Relaxed structures: P4/nmm SnO(001) on Fm-3m CaF2(110)

3 cells of SnO(001) on 2 of CaF2(110), with [100] along [1-10]; the film is strained by +1.1% and −4.7% in the plane and +1.9% along its normal. The learned potential PET-MAD placed the film on the substrate, for up to three pairs of terminations. DFT then relaxed up to 6 Å on each side of the interface, with the rest of the substrate held and the rest of the film rigid, and the same atoms of each slab alone.

The interface (20 Ca, 40 F, 30 O and 30 Sn atoms), relaxed in r2SCAN+rVV10:
120
Lattice="3.8374 0 0 0 10.8537 0 0 0 56" pbc="T T F"
F 0.003 1.426 6.775
F 0.003 4 6.783
F 0.003 6.853 6.775
F 0.003 9.427 6.783
Ca 1.921 2.713 6.963
Ca 1.921 8.14 6.963
Ca 0.001 0 8.634
Ca 0.001 5.427 8.634
F 1.921 1.349 8.737
F 1.921 4.078 8.739
F 1.921 6.775 8.737
F 1.921 9.505 8.739
F 0.001 1.355 10.621
F 0.001 4.071 10.622
F 0.001 6.782 10.621
F 0.001 9.498 10.622
Ca 1.919 2.713 10.656
Ca 1.919 8.14 10.656
Ca 0 0 12.551
F 1.919 1.357 12.551
F 1.919 4.07 12.551
Ca 0 5.427 12.551
F 1.919 6.784 12.551
F 1.919 9.497 12.551
F 0 1.357 14.469
Ca 1.919 2.713 14.469
F 0 4.07 14.469
F 0 6.784 14.469
Ca 1.919 8.14 14.469
F 0 9.497 14.469
Ca 0 0 16.388
F 1.919 1.357 16.388
F 1.919 4.07 16.388
Ca 0 5.427 16.388
F 1.919 6.784 16.388
F 1.919 9.497 16.388
F 0 1.357 18.307
Ca 1.919 2.713 18.307
F 0 4.07 18.307
F 0 6.784 18.307
Ca 1.919 8.14 18.307
F 0 9.497 18.307
Ca 3.836 0.005 20.194
F 1.918 1.363 20.232
F 1.918 4.068 20.233
Ca 3.837 5.425 20.198
F 1.918 6.783 20.221
F 1.918 9.501 20.219
F 3.836 1.376 22.111
F 3.836 4.067 22.121
F 3.835 6.794 22.1
F 3.835 9.489 22.092
Ca 1.917 2.722 22.226
Ca 1.917 8.142 22.195
Ca 3.835 5.445 23.898
Ca 3.835 10.85 23.878
F 1.916 6.733 24.04
F 1.915 9.555 24.038
F 1.916 1.305 24.092
F 1.916 4.147 24.081
Sn 3.819 3.315 27.117
Sn 3.819 6.912 27.151
Sn 3.819 10.539 27.188
O 1.901 3.308 28.252
O 1.901 6.926 28.262
O 1.9 10.538 28.278
O 3.819 1.499 28.374
O 3.82 5.116 28.402
O 3.818 8.726 28.382
Sn 1.9 1.518 29.493
Sn 1.901 5.107 29.498
Sn 1.899 8.719 29.506
Sn 3.819 3.307 32.029
Sn 3.819 6.925 32.029
Sn 3.819 10.543 32.029
O 1.901 3.307 33.149
O 1.901 6.925 33.149
O 1.901 10.543 33.149
O 3.819 1.498 33.255
O 3.819 5.116 33.255
O 3.819 8.734 33.255
Sn 1.901 1.498 34.377
Sn 1.901 5.116 34.377
Sn 1.901 8.734 34.377
Sn 3.819 3.307 36.889
Sn 3.819 6.925 36.889
Sn 3.819 10.543 36.889
O 1.901 3.307 38.008
O 1.901 6.925 38.008
O 1.901 10.543 38.008
O 3.819 1.498 38.115
O 3.819 5.116 38.115
O 3.819 8.734 38.115
Sn 1.901 1.498 39.237
Sn 1.901 5.116 39.237
Sn 1.901 8.734 39.237
Sn 3.819 3.307 41.748
Sn 3.819 6.925 41.748
Sn 3.819 10.543 41.748
O 1.901 3.307 42.868
O 1.901 6.925 42.868
O 1.901 10.543 42.868
O 3.819 1.498 42.975
O 3.819 5.116 42.975
O 3.819 8.734 42.975
Sn 1.901 1.498 44.097
Sn 1.901 5.116 44.097
Sn 1.901 8.734 44.097
Sn 3.814 3.31 46.728
Sn 3.814 6.928 46.728
Sn 3.814 10.546 46.728
O 1.894 3.311 47.843
O 1.894 6.929 47.843
O 1.894 10.547 47.843
O 3.812 1.502 47.96
O 3.812 5.12 47.96
O 3.812 8.738 47.96
Sn 1.895 1.501 49.087
Sn 1.895 5.119 49.087
Sn 1.895 8.737 49.087

The strained slab of P4/nmm SnO(001) alone (30 O and 30 Sn atoms), relaxed in r2SCAN+rVV10:
60
Lattice="3.8374 0 0 0 10.8537 0 0 0 35.84" pbc="T T F"
Sn 3.816 3.32 6.944
Sn 3.816 6.937 6.944
Sn 3.816 10.555 6.944
O 1.897 3.321 8.065
O 1.897 6.939 8.065
O 1.897 10.557 8.065
O 3.814 1.51 8.184
O 3.814 5.128 8.184
O 3.814 8.746 8.184
Sn 1.896 1.512 9.295
Sn 1.896 5.129 9.295
Sn 1.896 8.747 9.295
Sn 3.822 3.316 11.89
Sn 3.822 6.934 11.89
Sn 3.822 10.551 11.89
O 1.904 3.316 13.01
O 1.904 6.934 13.01
O 1.904 10.552 13.01
O 3.823 1.507 13.117
O 3.823 5.125 13.117
O 3.823 8.743 13.117
Sn 1.904 1.507 14.238
Sn 1.904 5.125 14.238
Sn 1.904 8.743 14.238
Sn 3.822 3.316 16.75
Sn 3.822 6.934 16.75
Sn 3.822 10.551 16.75
O 1.904 3.316 17.869
O 1.904 6.934 17.869
O 1.904 10.552 17.869
O 3.823 1.507 17.976
O 3.823 5.125 17.976
O 3.823 8.743 17.976
Sn 1.904 1.507 19.098
Sn 1.904 5.125 19.098
Sn 1.904 8.743 19.098
Sn 3.822 3.316 21.609
Sn 3.822 6.934 21.609
Sn 3.822 10.551 21.609
O 1.904 3.316 22.729
O 1.904 6.934 22.729
O 1.904 10.552 22.729
O 3.823 1.507 22.836
O 3.823 5.125 22.836
O 3.823 8.743 22.836
Sn 1.904 1.507 23.958
Sn 1.904 5.125 23.958
Sn 1.904 8.743 23.958
Sn 3.817 3.319 26.59
Sn 3.817 6.937 26.59
Sn 3.817 10.555 26.59
O 1.897 3.32 27.704
O 1.897 6.938 27.704
O 1.897 10.556 27.704
O 3.816 1.511 27.821
O 3.816 5.129 27.821
O 3.816 8.747 27.821
Sn 1.898 1.51 28.948
Sn 1.898 5.128 28.948
Sn 1.898 8.746 28.948
